Relaxed crystal structures

Fe2RuO3Cl4 (Immm), relaxed in r2SCAN+U+rVV10:
{"group": "Immm", "cell": {"a": 3.688, "b": 3.393, "c": 27.418}, "sites": [["Ru", "2a", 0, 0, 0], ["O", "2b", 0, 0.5, 0.5], ["Cl", "4j", 0.5, 0, 0.4394], ["Cl", "4j", 0.5, 0, 0.1546], ["Fe", "4i", 0, 0, 0.284], ["O", "4j", 0.5, 0, 0.2631]]}

Fe2TcO3Cl4 (Immm), relaxed in r2SCAN+U+rVV10:
{"group": "Immm", "cell": {"a": 3.728, "b": 3.331, "c": 27.849}, "sites": [["Tc", "2a", 0, 0, 0], ["O", "2b", 0, 0.5, 0.5], ["Cl", "4j", 0.5, 0, 0.4376], ["Cl", "4j", 0.5, 0, 0.1557], ["Fe", "4i", 0, 0, 0.2832], ["O", "4j", 0.5, 0, 0.2633]]}

Fe2TiCl6 (C2/m), relaxed in r2SCAN+U+rVV10:
{"group": "C2/m", "cell": {"a": 6.191, "b": 3.67, "c": 17.411, "beta": 90.08}, "sites": [["Fe", "4i", 0.0041, 0, 0.6655], ["Ti", "2a", 0, 0, 0], ["Cl", "4i", 0.325, 0, 0.2561], ["Cl", "4i", 0.3331, 0, 0.5872], ["Cl", "4i", 0.3379, 0, 0.9173]]}

FeTe (Cmme), relaxed in r2SCAN+U+rVV10:
{"group": "Cmme", "cell": {"a": 5.516, "b": 6.155, "c": 6.251}, "sites": [["Fe", "4a", 0.25, 0, 0], ["Te", "4g", 0, 0.25, 0.2697]]}

Ca2FeTeCl4 (P-3m1), relaxed in r2SCAN+U+rVV10:
{"group": "P-3m1", "cell": {"a": 4.086, "c": 30.508}, "sites": [["Fe", "2d", "1/3", "2/3", 0.024], ["Te", "2d", "1/3", "2/3", 0.9357], ["Ca", "2c", 0, 0, 0.2177], ["Ca", "2c", 0, 0, 0.4059], ["Cl", "2d", "1/3", "2/3", 0.172], ["Cl", "2d", "1/3", "2/3", 0.7365], ["Cl", "2d", "1/3", "2/3", 0.3601], ["Cl", "2d", "1/3", "2/3", 0.5483]]}

MgFe2TeCl4 (C2), relaxed in r2SCAN+U:
{"group": "C2", "cell": {"a": 6.541, "b": 3.74, "c": 15.411, "beta": 90.43}, "sites": [["Mg", "2a", 0, 0, 0], ["Fe", "4c", 0.1693, 0.5188, 0.617], ["Te", "2b", 0, 0.0319, 0.5], ["Cl", "4c", 0.165, 0.5, 0.9141], ["Cl", "4c", 0.1684, 0.5027, 0.2997]]}

Ca2FeSeCl4 (P-1), relaxed in r2SCAN+U+rVV10:
{"group": "P-1", "cell": {"a": 4.067, "b": 4.084, "c": 29.521, "alpha": 90.03, "beta": 90.03, "gamma": 60.45}, "sites": [["Fe", "2i", 0.3329, 0.3469, 0.0301], ["Se", "2i", 0.3322, 0.3137, 0.9435], ["Ca", "2i", 0.0013, 0.0115, 0.2082], ["Ca", "2i", 1.0008, 1.0034, 0.4029], ["Cl", "2i", 0.3346, 0.3462, 0.161], ["Cl", "2i", 0.668, 0.6769, 0.2556], ["Cl", "2i", 0.3342, 0.338, 0.3556], ["Cl", "2i", 0.6673, 0.6689, 0.4503]]}
